Relaxed structures: F-43m GaSb(110) on Pm-3m KMnF3(110)

2 cells of GaSb(110) on 1 of KMnF3(110), with [001] along [1-10]; the film is strained by −3.9% and −3.9% in the plane and +2.6% along its normal. The learned potential PET-MAD placed the film on the substrate, for up to three pairs of terminations. DFT then relaxed up to 6 Å on each side of the interface, with the rest of the substrate held and the rest of the film rigid, and the same atoms of each slab alone.

The interface (42 F, 22 Ga, 14 K, 14 Mn and 22 Sb atoms), relaxed in r2SCAN+rVV10:
114
Lattice="5.8731 0 0 0 8.3057 0 0 0 57.6" pbc="T T F"
F 4.467 0.002 6.945
F 4.467 4.152 6.945
K 3.185 2.078 7.992
K 3.185 6.231 7.992
Mn 5.867 0.002 8.181
F 0.249 2.079 8.173
Mn 5.866 4.155 8.18
F 0.251 6.231 8.174
F 1.649 0 9.268
F 1.646 4.153 9.269
F 4.539 0.001 9.668
F 4.539 4.154 9.668
Mn 2.94 0.001 10.868
K 0.039 2.078 10.918
F 2.9 2.078 10.884
Mn 2.939 4.154 10.868
K 0.041 6.23 10.918
F 2.899 6.232 10.883
F 1.468 0 12.265
F 4.405 0 12.265
F 1.468 4.153 12.265
F 4.405 4.153 12.265
Mn 0 0 13.733
F 0 2.076 13.733
K 2.937 2.076 13.733
Mn 0 4.153 13.733
F 0 6.229 13.733
K 2.937 6.229 13.733
F 1.468 0 15.201
F 4.405 0 15.201
F 1.468 4.153 15.201
F 4.405 4.153 15.201
Mn 2.937 0 16.67
K 0 2.076 16.67
F 2.937 2.076 16.67
Mn 2.937 4.153 16.67
K 0 6.229 16.67
F 2.937 6.229 16.67
F 1.468 0 18.138
F 4.405 0 18.138
F 1.468 4.153 18.138
F 4.405 4.153 18.138
Mn 0 0 19.606
F 0 2.076 19.606
K 2.937 2.076 19.606
Mn 0 4.153 19.606
F 0 6.229 19.606
K 2.937 6.229 19.606
F 1.468 0 21.074
F 4.405 0 21.074
F 1.468 4.153 21.074
F 4.405 4.153 21.074
K 0.015 2.072 22.437
K 0.015 6.225 22.437
F 2.913 2.07 22.498
F 2.913 6.232 22.498
Mn 2.976 4.15 22.566
Mn 2.975 8.303 22.564
F 4.632 4.144 23.839
F 4.638 8.297 23.845
F 1.818 4.15 24.284
F 1.813 8.303 24.291
F 0.058 2.074 25.058
F 0.058 6.213 25.058
K 3.269 2.078 25.356
Mn 0.141 4.141 25.44
K 3.269 6.23 25.356
Mn 0.141 8.294 25.441
F 4.411 0.025 26.747
F 4.409 4.178 26.749
Sb 1.105 2.133 28.063
Sb 1.105 6.286 28.063
Ga 5.456 0.056 28.496
Ga 5.455 4.208 28.495
Ga 2.278 2.135 30.414
Ga 2.279 6.288 30.414
Sb 3.823 0.058 30.515
Sb 3.823 4.211 30.515
Ga 5.263 0.056 32.708
Sb 0.925 2.132 32.674
Ga 5.263 4.208 32.708
Sb 0.925 6.285 32.674
Sb 3.848 0.056 34.908
Ga 2.316 2.133 34.909
Sb 3.848 4.208 34.908
Ga 2.316 6.286 34.909
Ga 5.253 0.057 37.126
Sb 0.912 2.132 37.125
Ga 5.253 4.21 37.126
Sb 0.912 6.285 37.125
Sb 3.848 0.056 39.342
Ga 2.316 2.133 39.343
Sb 3.848 4.208 39.342
Ga 2.316 6.286 39.343
Ga 5.253 0.057 41.559
Sb 0.912 2.132 41.559
Ga 5.253 4.21 41.559
Sb 0.912 6.285 41.559
Sb 3.848 0.056 43.776
Ga 2.316 2.133 43.776
Sb 3.848 4.208 43.776
Ga 2.316 6.286 43.776
Ga 5.269 0.061 45.964
Sb 0.937 2.138 46.022
Ga 5.269 4.214 45.964
Sb 0.937 6.29 46.022
Sb 3.84 0.069 48.154
Sb 3.84 4.221 48.154
Ga 2.281 2.146 48.328
Ga 2.281 6.299 48.328
Ga 5.73 0.059 49.927
Ga 5.73 4.212 49.927
Sb 1.156 2.135 50.745
Sb 1.156 6.288 50.745

The strained slab of F-43m GaSb(110) alone (22 Ga and 22 Sb atoms), relaxed in r2SCAN+rVV10:
44
Lattice="5.8731 0 0 0 8.3057 0 0 0 35.84" pbc="T T F"
Sb 1.317 2.117 6.498
Sb 1.317 6.27 6.499
Ga 0.011 0.041 7.32
Ga 0.011 4.194 7.32
Ga 2.432 2.12 8.927
Ga 2.432 6.273 8.927
Sb 3.995 0.044 9.102
Sb 3.995 4.197 9.102
Sb 1.095 2.118 11.228
Sb 1.095 6.271 11.228
Ga 5.426 0.042 11.302
Ga 5.425 4.194 11.302
Sb 4.001 0.039 13.486
Ga 2.469 2.116 13.487
Sb 4.001 4.192 13.486
Ga 2.469 6.269 13.487
Ga 5.405 0.04 15.704
Sb 1.064 2.115 15.703
Ga 5.405 4.193 15.704
Sb 1.064 6.268 15.703
Sb 4.001 0.039 17.92
Ga 2.469 2.116 17.92
Sb 4.001 4.192 17.92
Ga 2.469 6.269 17.92
Ga 5.405 0.04 20.137
Sb 1.064 2.115 20.137
Ga 5.405 4.193 20.137
Sb 1.064 6.268 20.137
Sb 4.001 0.039 22.354
Ga 2.469 2.116 22.354
Sb 4.001 4.192 22.354
Ga 2.469 6.269 22.354
Ga 5.422 0.044 24.542
Ga 5.422 4.197 24.542
Sb 1.09 2.121 24.599
Sb 1.09 6.274 24.599
Sb 3.993 0.052 26.732
Sb 3.993 4.205 26.732
Ga 2.434 2.129 26.906
Ga 2.434 6.282 26.906
Ga 0.009 0.042 28.505
Ga 0.009 4.195 28.505
Sb 1.309 2.118 29.322
Sb 1.309 6.271 29.322
